Relaxed structures from a DFT study of an adlayer of CH3C on Sc/Si-terminated ScSi(010) (axes c < a < b)

They can include metastable forms and reference structures, such as a clean host or a free molecule. Learned potentials proposed many of the starting structures, and made any amorphous part.

A slab (C2H3Sc32Si32), relaxed in rev-vdW-DF2 with the first 32 atoms held:
69
Lattice="10.8048 0 0 -0.896 10.7675 0 0 0 25" pbc="T T F"
Sc 0.619 0.673 6
Sc 6.022 0.673 6
Sc 3.096 3.365 6
Sc 8.499 3.365 6
Sc 0.171 6.057 6
Sc 5.574 6.057 6
Sc 2.648 8.749 6
Sc 8.051 8.749 6
Si 3.321 0.673 6.562
Si 8.723 0.673 6.562
Si 0.395 3.365 6.562
Si 5.798 3.365 6.562
Si 2.873 6.057 6.562
Si 8.275 6.057 6.562
Si -0.053 8.749 6.562
Si 5.35 8.749 6.562
Si 4.559 2.019 8.182
Si 9.961 2.019 8.182
Si 1.634 4.711 8.182
Si 7.036 4.711 8.182
Si 4.111 7.403 8.182
Si 9.514 7.403 8.182
Si 1.186 10.095 8.182
Si 6.588 10.095 8.182
Sc 1.858 2.019 8.744
Sc 7.26 2.019 8.744
Sc 4.335 4.711 8.744
Sc 9.738 4.711 8.744
Sc 1.41 7.403 8.744
Sc 6.812 7.403 8.744
Sc 3.887 10.095 8.744
Sc 9.289 10.095 8.744
Sc 4.564 2.011 10.925
Sc 4.1 7.41 10.924
Sc 1.194 10.089 10.925
Sc 6.58 10.104 10.924
Sc 9.946 2.042 10.98
Sc 1.609 4.724 10.98
Sc 7.054 4.699 10.97
Sc 9.526 7.385 10.97
Si 1.866 2.011 11.502
Si 7.254 2.016 11.485
Si 4.334 4.711 11.482
Si 9.734 4.713 11.46
Si 1.411 7.409 11.486
Si 6.801 7.411 11.502
Si 3.887 10.094 11.482
Si 9.289 10.095 11.482
Si 0.629 0.621 13.148
Si 6.022 0.676 13.135
Si 3.149 3.359 13.148
Si 5.526 6.063 13.141
Si 2.645 8.748 13.134
Si 8.04 8.794 13.14
Si 8.582 3.445 13.344
Si 0.096 5.967 13.346
Sc 3.333 0.661 13.573
Sc 8.718 0.72 13.572
Sc 0.475 3.291 13.63
Sc 5.853 3.366 13.569
Sc 2.823 6.057 13.573
Sc 8.209 6.116 13.635
Sc -0.05 8.693 13.569
Sc 5.334 8.762 13.57
C 9.746 4.7 14.4
C 9.295 5.109 15.785
H 8.449 5.885 15.814
H 8.882 4.268 16.367
H 10.094 5.591 16.373

A slab (C2H3Sc32Si32), relaxed in rev-vdW-DF2 with the first 32 atoms held:
69
Lattice="10.8048 0 0 -0.896 10.7675 0 0 0 25" pbc="T T F"
Sc 0.619 0.673 6
Sc 6.022 0.673 6
Sc 3.096 3.365 6
Sc 8.499 3.365 6
Sc 0.171 6.057 6
Sc 5.574 6.057 6
Sc 2.648 8.749 6
Sc 8.051 8.749 6
Si 3.321 0.673 6.562
Si 8.723 0.673 6.562
Si 0.395 3.365 6.562
Si 5.798 3.365 6.562
Si 2.873 6.057 6.562
Si 8.275 6.057 6.562
Si -0.053 8.749 6.562
Si 5.35 8.749 6.562
Si 4.559 2.019 8.182
Si 9.961 2.019 8.182
Si 1.634 4.711 8.182
Si 7.036 4.711 8.182
Si 4.111 7.403 8.182
Si 9.514 7.403 8.182
Si 1.186 10.095 8.182
Si 6.588 10.095 8.182
Sc 1.858 2.019 8.744
Sc 7.26 2.019 8.744
Sc 4.335 4.711 8.744
Sc 9.738 4.711 8.744
Sc 1.41 7.403 8.744
Sc 6.812 7.403 8.744
Sc 3.887 10.095 8.744
Sc 9.289 10.095 8.744
Sc 4.556 2.022 10.917
Sc 10.01 2.033 10.938
Sc 7.034 4.753 10.947
Sc 4.101 7.354 10.939
Sc 1.144 10.094 10.948
Sc 6.609 10.076 10.906
Sc 1.645 4.701 10.954
Sc 9.494 7.421 10.956
Si 7.316 2.078 11.42
Si 3.832 10.035 11.421
Si 1.874 2.004 11.541
Si 4.351 4.696 11.54
Si 9.739 4.725 11.493
Si 1.396 7.401 11.493
Si 6.79 7.414 11.541
Si 9.276 10.116 11.542
Si 6.055 0.642 12.762
Si 0.629 0.677 13.212
Si 3.104 3.358 13.177
Si 8.503 3.38 13.151
Si 5.571 6.046 13.211
Si 0.166 6.062 13.172
Si 2.635 8.744 13.153
Si 8.031 8.767 13.204
Sc 8.613 0.704 13.608
Sc 0.391 3.371 13.594
Sc 2.867 6.062 13.593
Sc 8.27 6.06 13.6
Sc -0.056 8.753 13.601
Sc 5.311 8.851 13.606
Sc 3.535 0.69 13.668
Sc 5.8 3.151 13.667
C 5.763 0.92 14.559
C 6.504 0.237 15.694
H 7.62 0.418 15.771
H 5.514 9.879 15.773
H 6.142 0.576 16.68

A slab (C2H3Sc32Si32), relaxed in rev-vdW-DF2 with the first 32 atoms held:
69
Lattice="10.8048 0 0 -0.896 10.7675 0 0 0 25" pbc="T T F"
Sc 0.619 0.673 6
Sc 6.022 0.673 6
Sc 3.096 3.365 6
Sc 8.499 3.365 6
Sc 0.171 6.057 6
Sc 5.574 6.057 6
Sc 2.648 8.749 6
Sc 8.051 8.749 6
Si 3.321 0.673 6.562
Si 8.723 0.673 6.562
Si 0.395 3.365 6.562
Si 5.798 3.365 6.562
Si 2.873 6.057 6.562
Si 8.275 6.057 6.562
Si -0.053 8.749 6.562
Si 5.35 8.749 6.562
Si 4.559 2.019 8.182
Si 9.961 2.019 8.182
Si 1.634 4.711 8.182
Si 7.036 4.711 8.182
Si 4.111 7.403 8.182
Si 9.514 7.403 8.182
Si 1.186 10.095 8.182
Si 6.588 10.095 8.182
Sc 1.858 2.019 8.744
Sc 7.26 2.019 8.744
Sc 4.335 4.711 8.744
Sc 9.738 4.711 8.744
Sc 1.41 7.403 8.744
Sc 6.812 7.403 8.744
Sc 3.887 10.095 8.744
Sc 9.289 10.095 8.744
Sc 9.964 1.977 10.948
Sc 1.637 4.708 10.917
Sc 6.988 4.697 10.939
Sc 4.154 7.403 10.948
Sc 9.493 7.421 10.905
Sc 1.196 10.144 10.939
Sc 4.548 2.029 10.955
Sc 6.608 10.077 10.956
Si 9.682 4.651 11.42
Si 1.465 7.463 11.42
Si 1.842 2.034 11.541
Si 7.259 2.005 11.493
Si 4.319 4.726 11.541
Si 6.826 7.381 11.542
Si 3.901 10.097 11.493
Si 9.312 10.083 11.542
Si 0.138 6.087 12.76
Si 0.623 0.683 13.212
Si 6.027 0.668 13.172
Si 3.089 3.372 13.178
Si 8.495 3.35 13.152
Si 5.564 6.052 13.212
Si 8.071 8.73 13.204
Si 2.663 8.754 13.152
Sc 3.327 0.668 13.594
Sc 8.728 0.67 13.6
Sc 5.803 3.359 13.594
Sc 8.386 6.026 13.608
Sc -0.013 8.642 13.607
Sc 5.353 8.744 13.601
Sc 0.393 3.58 13.668
Sc 2.658 6.041 13.668
C 0.429 5.819 14.558
C -0.314 6.5 15.693
H 9.375 6.316 15.772
H -0.224 7.627 15.773
H 0.052 6.163 16.678

A slab (C2H3Sc32Si32), relaxed in rev-vdW-DF2 with the first 32 atoms held:
69
Lattice="10.8048 0 0 -0.896 10.7675 0 0 0 25" pbc="T T F"
Sc 0.619 0.673 6
Sc 6.022 0.673 6
Sc 3.096 3.365 6
Sc 8.499 3.365 6
Sc 0.171 6.057 6
Sc 5.574 6.057 6
Sc 2.648 8.749 6
Sc 8.051 8.749 6
Si 3.321 0.673 6.562
Si 8.723 0.673 6.562
Si 0.395 3.365 6.562
Si 5.798 3.365 6.562
Si 2.873 6.057 6.562
Si 8.275 6.057 6.562
Si -0.053 8.749 6.562
Si 5.35 8.749 6.562
Si 4.559 2.019 8.182
Si 9.961 2.019 8.182
Si 1.634 4.711 8.182
Si 7.036 4.711 8.182
Si 4.111 7.403 8.182
Si 9.514 7.403 8.182
Si 1.186 10.095 8.182
Si 6.588 10.095 8.182
Sc 1.858 2.019 8.744
Sc 7.26 2.019 8.744
Sc 4.335 4.711 8.744
Sc 9.738 4.711 8.744
Sc 1.41 7.403 8.744
Sc 6.812 7.403 8.744
Sc 3.887 10.095 8.744
Sc 9.289 10.095 8.744
Sc 4.564 1.991 10.946
Sc 9.962 2.026 10.939
Sc 1.614 4.711 10.934
Sc 7.04 4.702 10.911
Sc 4.095 7.415 10.935
Sc 9.534 7.404 10.941
Sc 1.2 10.092 10.948
Sc 6.589 10.117 10.938
Si 1.866 2.017 11.495
Si 7.255 2.018 11.514
Si 4.322 4.664 11.46
Si 9.734 4.72 11.503
Si 1.411 7.405 11.51
Si 6.843 7.423 11.481
Si 3.901 10.095 11.524
Si 9.298 10.096 11.491
Si 5.513 6.084 12.937
Si 8.518 3.36 13.121
Si 8.071 8.763 13.145
Si 0.628 0.674 13.165
Si 6.025 0.696 13.195
Si 3.102 3.364 13.155
Si 0.144 6.062 13.177
Si 2.656 8.755 13.198
Sc 3.329 0.684 13.6
Sc 8.733 0.675 13.579
Sc 0.404 3.366 13.573
Sc 2.851 6.049 13.557
Sc -0.048 8.749 13.589
Sc 5.377 8.729 13.598
Sc 5.855 3.547 13.675
Sc 8.126 6.018 13.666
C 6.178 5.632 14.626
H 5.165 3.986 15.75
C 5.424 5.106 15.814
H 4.434 5.561 16.032
H 6.012 5.17 16.745

A slab (C2H3Sc32Si32), relaxed in rev-vdW-DF2 with the first 32 atoms held:
69
Lattice="10.8048 0 0 -0.896 10.7675 0 0 0 25" pbc="T T F"
Sc 0.619 0.673 6
Sc 6.022 0.673 6
Sc 3.096 3.365 6
Sc 8.499 3.365 6
Sc 0.171 6.057 6
Sc 5.574 6.057 6
Sc 2.648 8.749 6
Sc 8.051 8.749 6
Si 3.321 0.673 6.562
Si 8.723 0.673 6.562
Si 0.395 3.365 6.562
Si 5.798 3.365 6.562
Si 2.873 6.057 6.562
Si 8.275 6.057 6.562
Si -0.053 8.749 6.562
Si 5.35 8.749 6.562
Si 4.559 2.019 8.182
Si 9.961 2.019 8.182
Si 1.634 4.711 8.182
Si 7.036 4.711 8.182
Si 4.111 7.403 8.182
Si 9.514 7.403 8.182
Si 1.186 10.095 8.182
Si 6.588 10.095 8.182
Sc 1.858 2.019 8.744
Sc 7.26 2.019 8.744
Sc 4.335 4.711 8.744
Sc 9.738 4.711 8.744
Sc 1.41 7.403 8.744
Sc 6.812 7.403 8.744
Sc 3.887 10.095 8.744
Sc 9.289 10.095 8.744
Sc 4.562 2.01 10.911
Sc 9.94 2.019 10.934
Sc 1.617 4.723 10.934
Sc 7.057 4.713 10.941
Sc 4.112 7.426 10.938
Sc 9.527 7.401 10.948
Sc 1.191 10.066 10.946
Sc 6.588 10.102 10.94
Si 1.844 1.972 11.458
Si 7.256 2.029 11.504
Si 4.366 4.732 11.48
Si 9.738 4.713 11.51
Si 1.424 7.403 11.525
Si 6.821 7.404 11.491
Si 3.881 10.094 11.515
Si 9.296 10.092 11.495
Si 3.036 3.392 12.931
Si 6.04 0.668 13.123
Si 5.594 6.071 13.145
Si 0.624 0.671 13.154
Si 8.471 3.37 13.178
Si 0.179 6.063 13.199
Si 8.059 8.749 13.165
Si 2.651 8.772 13.196
Sc 8.731 0.674 13.574
Sc 0.374 3.357 13.558
Sc 2.9 6.036 13.598
Sc 8.279 6.057 13.59
Sc -0.044 8.76 13.6
Sc 5.36 8.751 13.579
Sc 3.376 0.857 13.676
Sc 5.646 3.327 13.668
C 3.694 2.947 14.624
H 2.673 1.305 15.748
C 2.928 2.425 15.808
H 1.935 2.879 16.013
H 3.505 2.498 16.745

A slab (C4H6Sc32Si32), relaxed in rev-vdW-DF2 with the first 32 atoms held:
74
Lattice="10.8048 0 0 -0.896 10.7675 0 0 0 25" pbc="T T F"
Sc 0.619 0.673 6
Sc 6.022 0.673 6
Sc 3.096 3.365 6
Sc 8.499 3.365 6
Sc 0.171 6.057 6
Sc 5.574 6.057 6
Sc 2.648 8.749 6
Sc 8.051 8.749 6
Si 3.321 0.673 6.562
Si 8.723 0.673 6.562
Si 0.395 3.365 6.562
Si 5.798 3.365 6.562
Si 2.873 6.057 6.562
Si 8.275 6.057 6.562
Si -0.053 8.749 6.562
Si 5.35 8.749 6.562
Si 4.559 2.019 8.182
Si 9.961 2.019 8.182
Si 1.634 4.711 8.182
Si 7.036 4.711 8.182
Si 4.111 7.403 8.182
Si 9.514 7.403 8.182
Si 1.186 10.095 8.182
Si 6.588 10.095 8.182
Sc 1.858 2.019 8.744
Sc 7.26 2.019 8.744
Sc 4.335 4.711 8.744
Sc 9.738 4.711 8.744
Sc 1.41 7.403 8.744
Sc 6.812 7.403 8.744
Sc 3.887 10.095 8.744
Sc 9.289 10.095 8.744
Sc 7.011 4.738 10.909
Sc 4.136 7.376 10.909
Sc 4.522 2.027 10.961
Sc 9.98 2.007 10.995
Sc 1.645 4.674 10.972
Sc 9.502 7.44 10.972
Sc 1.168 10.107 10.995
Sc 6.626 10.086 10.961
Si 1.856 2.018 11.441
Si 9.291 10.096 11.441
Si 7.239 2.039 11.485
Si 4.33 4.702 11.483
Si 9.716 4.729 11.488
Si 1.431 7.384 11.488
Si 6.817 7.412 11.483
Si 3.908 10.075 11.485
Si 6.022 0.673 13.127
Si 8.41 3.442 13.124
Si 0.171 6.057 13.142
Si 5.574 6.057 13.119
Si 2.737 8.671 13.124
Si 0.619 0.673 13.291
Si 2.957 3.229 13.339
Si 8.19 8.884 13.338
Sc 3.347 0.575 13.613
Sc 8.697 0.772 13.613
Sc 0.284 3.396 13.621
Sc 5.695 3.367 13.565
Sc 2.882 5.966 13.571
Sc 8.265 6.147 13.571
Sc 0.058 8.717 13.621
Sc 5.452 8.747 13.565
C 1.739 1.907 14.408
C 9.408 10.206 14.407
H 8.883 0.564 15.765
H 3.164 0.786 15.765
C 2.282 1.524 15.768
C 8.865 10.589 15.768
H 2.692 2.388 16.319
H 8.451 9.727 16.317
H 10.494 0.326 16.417
H 1.551 1.016 16.416

A slab (C4H6Sc32Si32), relaxed in rev-vdW-DF2 with the first 32 atoms held:
74
Lattice="10.8048 0 0 -0.896 10.7675 0 0 0 25" pbc="T T F"
Sc 0.619 0.673 6
Sc 6.022 0.673 6
Sc 3.096 3.365 6
Sc 8.499 3.365 6
Sc 0.171 6.057 6
Sc 5.574 6.057 6
Sc 2.648 8.749 6
Sc 8.051 8.749 6
Si 3.321 0.673 6.562
Si 8.723 0.673 6.562
Si 0.395 3.365 6.562
Si 5.798 3.365 6.562
Si 2.873 6.057 6.562
Si 8.275 6.057 6.562
Si -0.053 8.749 6.562
Si 5.35 8.749 6.562
Si 4.559 2.019 8.182
Si 9.961 2.019 8.182
Si 1.634 4.711 8.182
Si 7.036 4.711 8.182
Si 4.111 7.403 8.182
Si 9.514 7.403 8.182
Si 1.186 10.095 8.182
Si 6.588 10.095 8.182
Sc 1.858 2.019 8.744
Sc 7.26 2.019 8.744
Sc 4.335 4.711 8.744
Sc 9.738 4.711 8.744
Sc 1.41 7.403 8.744
Sc 6.812 7.403 8.744
Sc 3.887 10.095 8.744
Sc 9.289 10.095 8.744
Sc 7.011 4.738 10.909
Sc 4.136 7.375 10.909
Sc 4.521 2.028 10.961
Sc 9.979 2.007 10.995
Sc 1.645 4.673 10.972
Sc 9.502 7.44 10.972
Sc 1.168 10.106 10.995
Sc 6.626 10.086 10.961
Si 1.855 2.017 11.442
Si 9.292 10.097 11.442
Si 7.239 2.039 11.484
Si 4.33 4.702 11.483
Si 9.716 4.729 11.488
Si 1.431 7.384 11.488
Si 6.818 7.412 11.483
Si 3.908 10.075 11.484
Si 6.021 0.673 13.126
Si 8.41 3.442 13.124
Si 0.171 6.057 13.142
Si 5.574 6.057 13.119
Si 2.738 8.671 13.124
Si 0.619 0.673 13.291
Si 2.957 3.229 13.34
Si 8.19 8.885 13.339
Sc 3.347 0.574 13.613
Sc 8.696 0.772 13.613
Sc 0.283 3.396 13.623
Sc 5.695 3.366 13.565
Sc 2.882 5.966 13.571
Sc 8.266 6.147 13.571
Sc 0.059 8.717 13.623
Sc 5.452 8.747 13.565
C 1.74 1.906 14.408
C 9.407 10.207 14.408
H 8.881 0.568 15.764
H 3.159 0.775 15.764
C 2.282 1.52 15.768
C 8.863 10.592 15.768
H 2.699 2.381 16.32
H 8.447 9.731 16.319
H 10.492 0.33 16.416
H 1.548 1.014 16.415

A slab (C4H6Sc32Si32), relaxed in rev-vdW-DF2 with the first 32 atoms held:
74
Lattice="10.8048 0 0 -0.896 10.7675 0 0 0 25" pbc="T T F"
Sc 0.619 0.673 6
Sc 6.022 0.673 6
Sc 3.096 3.365 6
Sc 8.499 3.365 6
Sc 0.171 6.057 6
Sc 5.574 6.057 6
Sc 2.648 8.749 6
Sc 8.051 8.749 6
Si 3.321 0.673 6.562
Si 8.723 0.673 6.562
Si 0.395 3.365 6.562
Si 5.798 3.365 6.562
Si 2.873 6.057 6.562
Si 8.275 6.057 6.562
Si -0.053 8.749 6.562
Si 5.35 8.749 6.562
Si 4.559 2.019 8.182
Si 9.961 2.019 8.182
Si 1.634 4.711 8.182
Si 7.036 4.711 8.182
Si 4.111 7.403 8.182
Si 9.514 7.403 8.182
Si 1.186 10.095 8.182
Si 6.588 10.095 8.182
Sc 1.858 2.019 8.744
Sc 7.26 2.019 8.744
Sc 4.335 4.711 8.744
Sc 9.738 4.711 8.744
Sc 1.41 7.403 8.744
Sc 6.812 7.403 8.744
Sc 3.887 10.095 8.744
Sc 9.289 10.095 8.744
Sc 1.634 4.711 10.914
Sc 7.036 4.711 10.913
Sc 4.563 2.001 10.971
Sc 9.967 2.005 10.963
Sc 4.106 7.417 10.963
Sc 9.51 7.42 10.97
Sc 1.186 10.095 11.021
Sc 6.588 10.095 10.997
Si 3.89 10.093 11.442
Si 9.287 10.095 11.442
Si 1.858 2.034 11.484
Si 7.262 2.033 11.481
Si 4.335 4.71 11.475
Si 9.737 4.711 11.476
Si 1.41 7.388 11.484
Si 6.811 7.388 11.481
Si 3.088 3.412 13.129
Si 8.492 3.404 13.12
Si 0.179 6.009 13.129
Si 5.58 6.017 13.12
Si 0.499 0.59 13.331
Si 5.903 0.604 13.315
Si 2.768 8.832 13.33
Si 8.169 8.817 13.315
Sc 3.201 0.745 13.64
Sc 8.616 0.728 13.635
Sc 0.388 3.323 13.57
Sc 5.791 3.334 13.57
Sc 2.88 6.099 13.57
Sc 8.282 6.087 13.57
Sc 0.067 8.677 13.64
Sc 5.456 8.693 13.634
C 3.888 10.107 14.38
C 9.288 10.082 14.381
H 8.852 0.434 15.814
H 5.22 8.986 15.813
C 4.347 9.731 15.773
C 8.829 10.457 15.773
H 8.441 9.596 16.344
H 4.735 10.591 16.344
H 10.509 0.187 16.367
H 3.562 9.232 16.366

A slab (C4H6Sc32Si32), relaxed in rev-vdW-DF2 with the first 32 atoms held:
74
Lattice="10.8048 0 0 -0.896 10.7675 0 0 0 25" pbc="T T F"
Sc 0.619 0.673 6
Sc 6.022 0.673 6
Sc 3.096 3.365 6
Sc 8.499 3.365 6
Sc 0.171 6.057 6
Sc 5.574 6.057 6
Sc 2.648 8.749 6
Sc 8.051 8.749 6
Si 3.321 0.673 6.562
Si 8.723 0.673 6.562
Si 0.395 3.365 6.562
Si 5.798 3.365 6.562
Si 2.873 6.057 6.562
Si 8.275 6.057 6.562
Si -0.053 8.749 6.562
Si 5.35 8.749 6.562
Si 4.559 2.019 8.182
Si 9.961 2.019 8.182
Si 1.634 4.711 8.182
Si 7.036 4.711 8.182
Si 4.111 7.403 8.182
Si 9.514 7.403 8.182
Si 1.186 10.095 8.182
Si 6.588 10.095 8.182
Sc 1.858 2.019 8.744
Sc 7.26 2.019 8.744
Sc 4.335 4.711 8.744
Sc 9.738 4.711 8.744
Sc 1.41 7.403 8.744
Sc 6.812 7.403 8.744
Sc 3.887 10.095 8.744
Sc 9.289 10.095 8.744
Sc 4.572 2.044 10.939
Sc 1.616 4.668 10.938
Sc 7.026 4.72 10.937
Sc 4.1 7.413 10.916
Sc 9.49 7.388 10.939
Sc 1.176 10.103 10.92
Sc 6.63 10.116 10.938
Sc 9.977 2.005 10.952
Si 1.367 7.343 11.446
Si 3.943 10.142 11.446
Si 1.88 2.004 11.529
Si 7.267 2.022 11.502
Si 4.304 4.691 11.501
Si 9.735 4.704 11.502
Si 6.83 7.435 11.501
Si 9.306 10.074 11.529
Si 2.611 8.784 12.827
Si 5.526 6.101 12.981
Si 8.524 3.342 13.127
Si 0.638 0.656 13.206
Si 6.031 0.699 13.175
Si 3.099 3.374 13.196
Si 0.146 6.046 13.175
Si 8.043 8.746 13.196
Sc 3.353 0.619 13.607
Sc 8.732 0.664 13.6
Sc 0.405 3.357 13.6
Sc 0.004 8.721 13.607
Sc 5.855 3.515 13.676
Sc 8.13 5.988 13.676
Sc 2.873 6.243 13.673
Sc 5.164 8.732 13.673
C 3.027 8.401 14.591
C 6.132 5.544 14.667
C 2.326 9.047 15.781
H 1.221 8.851 15.874
H 2.429 10.164 15.873
C 5.607 6.024 16.018
H 4.533 5.806 16.204
H 5.727 7.114 16.204
H 2.732 8.674 16.738
H 6.156 5.524 16.837

A slab (C6H9Sc32Si32), relaxed in rev-vdW-DF2 with the first 32 atoms held:
79
Lattice="10.8048 0 0 -0.896 10.7675 0 0 0 25" pbc="T T F"
Sc 0.619 0.673 6
Sc 6.022 0.673 6
Sc 3.096 3.365 6
Sc 8.499 3.365 6
Sc 0.171 6.057 6
Sc 5.574 6.057 6
Sc 2.648 8.749 6
Sc 8.051 8.749 6
Si 3.321 0.673 6.562
Si 8.723 0.673 6.562
Si 0.395 3.365 6.562
Si 5.798 3.365 6.562
Si 2.873 6.057 6.562
Si 8.275 6.057 6.562
Si -0.053 8.749 6.562
Si 5.35 8.749 6.562
Si 4.559 2.019 8.182
Si 9.961 2.019 8.182
Si 1.634 4.711 8.182
Si 7.036 4.711 8.182
Si 4.111 7.403 8.182
Si 9.514 7.403 8.182
Si 1.186 10.095 8.182
Si 6.588 10.095 8.182
Sc 1.858 2.019 8.744
Sc 7.26 2.019 8.744
Sc 4.335 4.711 8.744
Sc 9.738 4.711 8.744
Sc 1.41 7.403 8.744
Sc 6.812 7.403 8.744
Sc 3.887 10.095 8.744
Sc 9.289 10.095 8.744
Sc 1.639 4.707 10.921
Sc 7.045 4.709 10.904
Sc 4.564 2.018 10.966
Sc 9.98 1.983 11.001
Sc 4.105 7.436 10.957
Sc 9.506 7.404 10.959
Sc 6.573 10.093 10.994
Sc 1.171 10.1 11.051
Si 4.343 4.722 11.448
Si 9.269 10.066 11.42
Si 1.859 2.03 11.488
Si 7.26 2.033 11.476
Si 9.743 4.698 11.493
Si 1.409 7.393 11.484
Si 6.807 7.386 11.466
Si 3.875 10.108 11.452
Si 8.483 3.401 13.113
Si 3.128 3.454 13.089
Si 0.174 6.01 13.133
Si 5.579 6.02 13.102
Si 5.892 0.598 13.313
Si 8.17 8.811 13.288
Si 2.769 8.851 13.346
Si 0.474 0.554 13.35
Sc 8.608 0.727 13.629
Sc 5.783 3.34 13.568
Sc 2.879 6.102 13.559
Sc 8.266 6.092 13.566
Sc 0.055 8.652 13.642
Sc 5.46 8.689 13.634
Sc 3.157 0.793 13.713
Sc 0.434 3.277 13.653
C 3.905 10.101 14.387
C 9.269 10.067 14.384
C 1.323 1.663 14.69
H 8.653 0.289 15.742
C 8.696 10.391 15.748
H 3.059 0.784 15.833
H 5.229 8.963 15.818
C 4.371 9.723 15.777
C 1.976 1.146 15.941
H 8.331 9.494 16.278
H 4.776 10.582 16.34
H 10.278 0.177 16.405
H 1.483 0.265 16.396
H 3.581 9.241 16.379
H 2.068 1.921 16.72

A slab (C6H9Sc32Si32), relaxed in rev-vdW-DF2 with the first 32 atoms held:
79
Lattice="10.8048 0 0 -0.896 10.7675 0 0 0 25" pbc="T T F"
Sc 0.619 0.673 6
Sc 6.022 0.673 6
Sc 3.096 3.365 6
Sc 8.499 3.365 6
Sc 0.171 6.057 6
Sc 5.574 6.057 6
Sc 2.648 8.749 6
Sc 8.051 8.749 6
Si 3.321 0.673 6.562
Si 8.723 0.673 6.562
Si 0.395 3.365 6.562
Si 5.798 3.365 6.562
Si 2.873 6.057 6.562
Si 8.275 6.057 6.562
Si -0.053 8.749 6.562
Si 5.35 8.749 6.562
Si 4.559 2.019 8.182
Si 9.961 2.019 8.182
Si 1.634 4.711 8.182
Si 7.036 4.711 8.182
Si 4.111 7.403 8.182
Si 9.514 7.403 8.182
Si 1.186 10.095 8.182
Si 6.588 10.095 8.182
Sc 1.858 2.019 8.744
Sc 7.26 2.019 8.744
Sc 4.335 4.711 8.744
Sc 9.738 4.711 8.744
Sc 1.41 7.403 8.744
Sc 6.812 7.403 8.744
Sc 3.887 10.095 8.744
Sc 9.289 10.095 8.744
Sc 4.56 2.036 10.916
Sc 4.107 7.415 10.905
Sc 1.622 4.719 10.975
Sc 7.064 4.717 10.954
Sc 9.509 7.391 11.003
Sc 1.152 10.109 10.992
Sc 6.591 10.096 10.954
Sc 9.977 2.007 11.052
Si 9.27 10.07 11.422
Si 1.874 2.025 11.486
Si 7.25 2.025 11.478
Si 4.341 4.725 11.45
Si 9.741 4.702 11.45
Si 1.421 7.41 11.479
Si 6.792 7.404 11.47
Si 3.875 10.109 11.493
Si 5.987 0.677 13.123
Si 3.178 3.407 13.095
Si 5.535 6.064 13.104
Si 2.692 8.738 13.123
Si 0.534 0.518 13.34
Si 8.583 3.487 13.331
Si 0.103 5.916 13.321
Si 8.127 8.861 13.302
Sc 3.251 0.7 13.63
Sc 8.649 0.765 13.633
Sc 5.836 3.378 13.556
Sc 2.844 6.045 13.569
Sc 8.204 6.152 13.642
Sc 0.02 8.611 13.633
Sc 5.398 8.752 13.566
Sc 0.523 3.214 13.725
C 9.738 4.71 14.392
C 9.287 10.077 14.382
C 1.493 1.546 14.666
H 3.224 0.553 15.735
H 8.796 0.43 15.771
C 9.317 5.132 15.782
H 8.504 5.943 15.823
C 8.773 10.45 15.757
C 2.172 1.012 15.89
H 8.356 9.588 16.305
H 1.645 0.185 16.401
H 10.417 0.185 16.388
H 8.879 4.305 16.367
H 10.139 5.583 16.364
H 2.38 1.795 16.639

A slab (C6H9Sc32Si32), relaxed in rev-vdW-DF2 with the first 32 atoms held:
79
Lattice="10.8048 0 0 -0.896 10.7675 0 0 0 25" pbc="T T F"
Sc 0.619 0.673 6
Sc 6.022 0.673 6
Sc 3.096 3.365 6
Sc 8.499 3.365 6
Sc 0.171 6.057 6
Sc 5.574 6.057 6
Sc 2.648 8.749 6
Sc 8.051 8.749 6
Si 3.321 0.673 6.562
Si 8.723 0.673 6.562
Si 0.395 3.365 6.562
Si 5.798 3.365 6.562
Si 2.873 6.057 6.562
Si 8.275 6.057 6.562
Si -0.053 8.749 6.562
Si 5.35 8.749 6.562
Si 4.559 2.019 8.182
Si 9.961 2.019 8.182
Si 1.634 4.711 8.182
Si 7.036 4.711 8.182
Si 4.111 7.403 8.182
Si 9.514 7.403 8.182
Si 1.186 10.095 8.182
Si 6.588 10.095 8.182
Sc 1.858 2.019 8.744
Sc 7.26 2.019 8.744
Sc 4.335 4.711 8.744
Sc 9.738 4.711 8.744
Sc 1.41 7.403 8.744
Sc 6.812 7.403 8.744
Sc 3.887 10.095 8.744
Sc 9.289 10.095 8.744
Sc 1.667 4.657 10.938
Sc 6.98 4.736 10.92
Sc 4.183 7.392 10.917
Sc 4.505 2.039 10.976
Sc 9.971 1.974 10.997
Sc 9.503 7.443 10.951
Sc 1.156 10.139 11.014
Sc 6.622 10.072 10.977
Si 9.677 4.671 11.413
Si 1.487 7.453 11.422
Si 9.288 10.089 11.449
Si 1.84 2.026 11.456
Si 7.229 2.028 11.488
Si 4.326 4.723 11.515
Si 6.837 7.393 11.522
Si 3.897 10.089 11.497
Si 0.217 6.035 12.757
Si 8.392 3.422 13.113
Si 2.721 8.686 13.145
Si 6.009 0.675 13.15
Si 5.592 6.056 13.176
Si 0.605 0.675 13.319
Si 2.915 3.241 13.343
Si 8.194 8.87 13.31
Sc 3.323 0.595 13.645
Sc 8.697 0.758 13.635
Sc 5.678 3.366 13.591
Sc 2.815 5.986 13.584
Sc 5.441 8.75 13.592
Sc 0.236 3.565 13.736
Sc 8.476 6.137 13.675
Sc 0.024 8.52 13.741
C 1.698 1.944 14.403
C 9.416 10.175 14.391
C -0.15 6.106 14.559
C 0.633 5.51 15.713
H 8.903 0.495 15.791
H 3.09 0.842 15.809
C 2.226 1.599 15.783
H 0.636 4.378 15.816
H 1.728 5.775 15.79
C 8.873 10.506 15.768
H 2.651 2.473 16.308
H 8.446 9.625 16.277
H 10.506 0.203 16.441
H 1.479 1.13 16.442
H 0.226 5.83 16.688
